Relaxed crystal structures

LaPt3P (I4mm), relaxed in r2SCAN:
{"group": "I4mm", "cell": {"a": 4.083, "c": 10.994}, "sites": [["La", "2a", 0, 0, 0], ["Pt", "2a", 0, 0, 0.4211], ["Pt", "4b", 0, 0.5, 0.2412], ["P", "2a", 0, 0, 0.6298]]}

LaZn3Al (I4mm), relaxed in r2SCAN:
{"group": "I4mm", "cell": {"a": 4.356, "c": 10.392}, "sites": [["La", "2a", 0, 0, 0], ["Zn", "2a", 0, 0, 0.3784], ["Zn", "4b", 0, 0.5, 0.2513], ["Al", "2a", 0, 0, 0.6201]]}

LaZn3Ga (I4mm), relaxed in r2SCAN:
{"group": "I4mm", "cell": {"a": 4.302, "c": 10.498}, "sites": [["La", "2a", 0, 0, 0], ["Zn", "2a", 0, 0, 0.3782], ["Zn", "4b", 0, 0.5, 0.2493], ["Ga", "2a", 0, 0, 0.6159]]}
